Relaxed structures: R-3m SrSn2As2(0001) on R-3m Ti5Al2C3(0001)

4 cells of SrSn2As2(0001) on 7 of Ti5Al2C3(0001), with [11-20] along [41-50]; the film is strained by −4.3% and −4.3% in the plane and +4.9% along its normal. The learned potential PET-MAD placed the film on the substrate, for up to three pairs of terminations. DFT then relaxed up to 6 Å on each side of the interface, with the rest of the substrate held and the rest of the film rigid, and the same atoms of each slab alone.

The interface (14 Al, 16 As, 21 C, 16 Sn, 8 Sr and 35 Ti atoms), relaxed in r2SCAN+rVV10:
110
Lattice="-1.5305 7.9526 0 -6.1219 -5.3017 0 0 0 46.08" pbc="T T F"
Al -6.116 -1.769 6.773
Al -3.055 -1.769 6.773
Al -4.586 0.882 6.773
Al -1.525 0.882 6.773
Al -6.116 3.533 6.773
Al -3.055 3.533 6.773
Al -1.525 6.183 6.773
Ti -4.59 -2.651 9.003
Ti -6.121 0 9.003
Ti -3.06 0 9.003
Ti -7.651 2.65 9.003
Ti -4.59 2.65 9.003
Ti -1.53 2.65 9.003
Ti -3.06 5.301 9.003
C -6.121 -3.535 10.163
C -4.59 -0.884 10.163
C -1.529 -0.884 10.163
C -6.121 1.766 10.163
C -3.06 1.766 10.163
C -4.59 4.417 10.163
C -1.529 4.417 10.163
Ti -6.121 -1.768 11.307
Ti -3.06 -1.768 11.307
Ti -4.591 0.883 11.307
Ti -1.53 0.883 11.307
Ti -6.121 3.534 11.307
Ti -3.06 3.534 11.307
Ti -1.53 6.185 11.307
Al -4.591 -2.651 13.556
Al -6.122 0 13.556
Al -3.061 0 13.556
Al 0 0 13.556
Al -4.591 2.651 13.556
Al -1.53 2.651 13.556
Al -3.061 5.302 13.556
Ti -6.122 -1.767 15.839
Ti -3.061 -1.767 15.839
Ti -4.591 0.884 15.839
Ti -1.53 0.884 15.839
Ti -6.122 3.535 15.839
Ti -3.061 3.535 15.839
Ti -1.53 6.185 15.839
C -6.123 -3.54 16.915
C -4.593 -0.889 16.915
C -1.532 -0.888 16.915
C -6.122 1.762 16.916
C -3.063 1.76 16.915
C -4.593 4.413 16.913
C -1.532 4.411 16.914
Ti -4.594 -2.66 18.187
Ti -6.131 -0.004 18.195
Ti -3.062 -0.001 18.196
Ti -4.596 2.638 18.201
Ti -1.543 2.646 18.195
Ti -3.067 5.293 18.198
Ti -1.534 7.947 18.192
C -6.144 -1.78 19.501
C -3.061 -1.77 19.509
C -4.597 0.891 19.524
C -1.546 0.877 19.51
C -6.117 3.518 19.503
C -3.068 3.515 19.509
C -1.544 6.179 19.492
Ti -6.117 -3.552 20.521
Ti -4.616 -0.897 20.503
Ti -4.593 4.403 20.536
Ti -1.531 -0.893 20.552
Ti -6.15 1.74 20.563
Ti -3.061 1.759 20.581
Ti -1.547 4.413 20.557
Sn -1.116 1.973 23.063
Sn -4.934 3.182 23.104
Sn -1.708 5.885 23.091
Sn -4.096 -0.797 23.159
As -3.349 1.468 24.541
As -4.094 5.376 24.549
As -6.437 -1.202 24.617
As -7.19 2.778 24.59
Sr -1.832 -0.332 26.623
Sr -4.892 -2.975 26.652
Sr -5.654 1.007 26.652
Sr -2.603 3.653 26.671
As -4.133 -0.776 28.679
As -1.072 1.875 28.679
As -4.898 3.201 28.679
As -1.837 5.851 28.679
Sn -6.427 -1.219 30.105
Sn -3.366 1.432 30.105
Sn -7.192 2.758 30.105
Sn -4.131 5.408 30.105
Sn -4.895 -2.985 32.472
Sn -1.834 -0.334 32.472
Sn -5.661 0.991 32.472
Sn -2.6 3.642 32.472
As -4.131 -0.777 33.899
As -1.07 1.874 33.899
As -4.896 3.199 33.899
As -1.836 5.85 33.899
Sr -6.43 -1.219 35.956
Sr -3.369 1.432 35.956
Sr -7.195 2.758 35.956
Sr -4.134 5.409 35.956
As -4.898 -2.985 37.959
As -1.837 -0.335 37.959
As -5.663 0.991 37.959
As -2.603 3.642 37.959
Sn -4.132 -0.779 39.415
Sn -1.071 1.872 39.415
Sn -4.898 3.198 39.415
Sn -1.837 5.848 39.415

The strained slab of R-3m SrSn2As2(0001) alone (16 As, 16 Sn and 8 Sr atoms), relaxed in r2SCAN+rVV10:
40
Lattice="-1.5305 7.9526 0 -6.1219 -5.3017 0 0 0 30.24" pbc="T T F"
Sn -4.254 -0.806 6.996
Sn -1.192 1.845 6.996
Sn -5.019 3.171 6.996
Sn -1.958 5.822 6.996
As -6.551 -1.252 8.442
As -3.491 1.399 8.442
As -7.317 2.724 8.442
As -4.256 5.375 8.441
Sr -5.019 -3.013 10.48
Sr -1.958 -0.362 10.481
Sr -5.784 0.964 10.481
Sr -2.723 3.614 10.481
As -4.255 -0.809 12.51
As -1.194 1.842 12.51
As -5.02 3.168 12.51
As -1.959 5.818 12.51
Sn -6.549 -1.252 13.935
Sn -3.488 1.399 13.935
Sn -7.314 2.725 13.935
Sn -4.253 5.376 13.935
Sn -5.017 -3.018 16.303
Sn -1.956 -0.367 16.303
Sn -5.783 0.958 16.303
Sn -2.722 3.609 16.303
As -4.253 -0.81 17.73
As -1.192 1.841 17.73
As -5.018 3.166 17.73
As -1.957 5.817 17.73
Sr -6.552 -1.251 19.787
Sr -3.491 1.399 19.787
Sr -7.317 2.725 19.787
Sr -4.256 5.376 19.787
As -5.02 -3.018 21.79
As -1.959 -0.367 21.79
As -5.785 0.958 21.79
As -2.724 3.609 21.79
Sn -4.254 -0.812 23.246
Sn -1.193 1.839 23.246
Sn -5.02 3.165 23.246
Sn -1.959 5.816 23.246

The interface (14 Al, 16 As, 21 C, 16 Sn, 8 Sr and 35 Ti atoms), relaxed in r2SCAN+rVV10:
110
Lattice="-1.5305 7.9526 0 -6.1219 -5.3017 0 0 0 46.08" pbc="T T F"
Ti -6.123 -3.533 6.781
Ti -4.593 -0.883 6.781
Ti -1.532 -0.883 6.781
Ti -6.123 1.768 6.781
Ti -3.062 1.768 6.781
Ti -4.593 4.419 6.781
Ti -1.532 4.419 6.781
C -4.591 -2.651 7.826
C -6.122 0 7.826
C -3.061 0 7.826
C 0 0 7.826
C -4.591 2.651 7.826
C -1.531 2.651 7.826
C -3.061 5.302 7.826
Ti -6.124 -1.766 9.145
Ti -3.063 -1.766 9.145
Ti -4.593 0.885 9.145
Ti -1.532 0.885 9.145
Ti -6.124 3.536 9.145
Ti -3.063 3.536 9.145
Ti -1.532 6.187 9.145
C -6.121 -3.534 10.425
C -4.59 -0.883 10.425
C -1.529 -0.883 10.425
C -6.121 1.767 10.425
C -3.06 1.767 10.425
C -4.59 4.418 10.425
C -1.529 4.418 10.425
Ti -4.591 -2.651 11.5
Ti -6.122 0 11.5
Ti -3.061 0 11.5
Ti 0 0 11.5
Ti -4.591 2.651 11.5
Ti -1.53 2.651 11.5
Ti -3.061 5.302 11.5
Al -6.122 -1.767 13.783
Al -3.061 -1.767 13.783
Al -4.591 0.884 13.783
Al -1.53 0.884 13.783
Al -6.122 3.535 13.783
Al -3.061 3.535 13.783
Al -1.53 6.185 13.783
Ti -4.603 -2.646 16.046
Ti -4.605 2.646 16.047
Ti -3.065 5.301 16.047
Ti -6.132 -0.001 16.062
Ti -3.071 -0.002 16.052
Ti -0.01 0 16.052
Ti -1.54 2.653 16.052
C -6.134 -3.53 17.193
C -4.603 -0.885 17.203
C -1.533 -0.881 17.193
C -6.132 1.769 17.203
C -3.075 1.763 17.19
C -4.601 4.419 17.182
C -1.541 4.42 17.201
Ti -3.055 -1.768 18.329
Ti -1.54 0.889 18.347
Ti -3.081 3.523 18.325
Ti -6.135 3.554 18.328
Ti -6.128 -1.77 18.36
Ti -4.601 0.889 18.357
Ti -1.548 6.188 18.359
Al -4.721 2.674 20.544
Al -4.53 -2.555 20.553
Al -6.139 -0.008 20.589
Al -3.095 0.046 20.562
Al -0.029 -0.006 20.561
Al -1.512 2.678 20.558
Al -3.051 5.178 20.55
Sn -5.32 -3.89 22.931
Sn -2.212 -1.363 22.895
Sn -3.14 2.607 22.876
Sn -6.12 -0.016 23.328
As -4.551 4.412 24.365
As -3.786 0.483 24.511
As -0.732 3.035 24.541
As -1.565 7.072 24.532
Sr -4.538 -1.765 26.538
Sr -5.374 2.216 26.546
Sr -2.273 4.813 26.549
Sr -1.519 0.872 26.564
As -5.336 -3.979 28.591
As -2.275 -1.328 28.591
As -6.101 -0.003 28.591
As -3.04 2.648 28.591
Sn -3.804 0.44 30.016
Sn -0.743 3.091 30.016
Sn -4.569 4.416 30.016
Sn -1.508 7.067 30.016
Sn -4.569 -1.768 32.384
Sn -1.508 0.883 32.384
Sn -5.334 2.209 32.384
Sn -2.274 4.859 32.384
As -5.334 -3.978 33.811
As -2.273 -1.328 33.811
As -6.099 -0.002 33.811
As -3.038 2.649 33.811
Sr -3.805 0.437 35.868
Sr -0.744 3.088 35.868
Sr -4.571 4.414 35.868
Sr -1.51 7.064 35.868
As -4.57 -1.77 37.871
As -1.509 0.88 37.871
As -5.335 2.206 37.871
As -2.275 4.857 37.871
Sn -5.333 -3.98 39.327
Sn -2.272 -1.329 39.327
Sn -6.098 -0.004 39.327
Sn -3.037 2.647 39.327

The interface (14 Al, 16 As, 21 C, 16 Sn, 8 Sr and 35 Ti atoms), relaxed in r2SCAN+rVV10:
110
Lattice="-1.5305 7.9526 0 -6.1219 -5.3017 0 0 0 46.08" pbc="T T F"
Ti -4.593 -2.655 6.766
Ti -6.124 -0.004 6.766
Ti -3.063 -0.004 6.766
Ti -4.593 2.647 6.766
Ti -1.532 2.647 6.766
Ti -3.063 5.298 6.766
Ti -1.532 7.949 6.766
C -6.123 -3.537 7.915
C -4.592 -0.886 7.915
C -1.531 -0.886 7.915
C -6.123 1.765 7.915
C -3.062 1.765 7.915
C -4.592 4.416 7.915
C -1.531 4.416 7.915
Ti -6.122 -1.769 9.06
Ti -3.061 -1.769 9.06
Ti -4.592 0.882 9.06
Ti -1.531 0.882 9.06
Ti -6.122 3.533 9.06
Ti -3.061 3.533 9.06
Ti -1.531 6.184 9.06
Al -4.591 -2.651 11.318
Al -6.122 0 11.318
Al -3.061 0 11.318
Al 0 0 11.318
Al -4.591 2.651 11.318
Al -1.53 2.651 11.318
Al -3.061 5.302 11.318
Ti -6.122 -1.767 13.601
Ti -3.061 -1.767 13.601
Ti -4.591 0.884 13.601
Ti -1.53 0.884 13.601
Ti -6.122 3.535 13.601
Ti -3.061 3.535 13.601
Ti -1.53 6.185 13.601
C -6.122 -3.534 14.68
C -4.591 -0.884 14.68
C -1.53 -0.884 14.68
C -6.122 1.767 14.68
C -3.061 1.767 14.68
C -4.591 4.418 14.68
C -1.53 4.418 14.68
Ti -6.121 -5.299 15.968
Ti -4.592 -2.651 15.977
Ti -6.121 -0.002 15.967
Ti -3.063 -0.001 15.969
Ti -4.59 2.651 15.971
Ti -1.531 2.651 15.97
Ti -3.063 5.304 15.968
C -6.123 -1.768 17.264
C -3.063 -1.768 17.263
C -4.59 0.88 17.258
C -1.529 0.889 17.253
C -6.121 3.535 17.266
C -3.071 3.532 17.256
C -1.532 6.186 17.251
Ti -6.12 -3.544 18.347
Ti -4.595 -0.888 18.349
Ti -1.523 -0.875 18.321
Ti -6.116 1.747 18.328
Ti -3.06 1.758 18.342
Ti -1.544 4.415 18.326
Ti -4.584 4.417 18.351
Al -4.596 -2.65 20.595
Al -6.2 -0.104 20.565
Al -3.095 -0.031 20.565
Al -7.53 2.627 20.556
Al -1.494 2.602 20.567
Al -4.566 2.657 20.576
Al -3.073 5.419 20.555
Sn -1.474 0.034 22.875
Sn -5.419 1.236 22.948
Sn -2.415 4.005 22.914
Sn -4.624 -2.631 23.336
As -1.603 6.187 24.384
As -0.843 2.17 24.51
As -4.598 3.528 24.547
As -3.889 -0.388 24.56
Sr -6.212 -0.885 26.55
Sr -3.11 1.778 26.578
Sr -6.913 3.086 26.557
Sr -3.886 5.787 26.564
As -4.65 -2.648 28.604
As -1.589 0.003 28.604
As -5.416 1.329 28.604
As -2.355 3.98 28.604
Sn -3.884 -0.44 30.03
Sn -0.823 2.211 30.03
Sn -4.649 3.537 30.03
Sn -1.588 6.187 30.03
Sn -6.178 -0.88 32.398
Sn -3.117 1.77 32.398
Sn -6.943 3.096 32.398
Sn -3.882 5.747 32.398
As -4.649 -2.649 33.825
As -1.588 0.002 33.825
As -5.414 1.327 33.825
As -2.353 3.978 33.825
Sr -3.887 -0.439 35.881
Sr -0.826 2.211 35.881
Sr -4.652 3.537 35.881
Sr -1.591 6.188 35.881
As -6.181 -0.881 37.885
As -3.12 1.77 37.885
As -6.946 3.095 37.885
As -3.885 5.746 37.885
Sn -4.65 -2.651 39.341
Sn -1.589 0 39.341
Sn -5.415 1.326 39.341
Sn -2.354 3.977 39.341
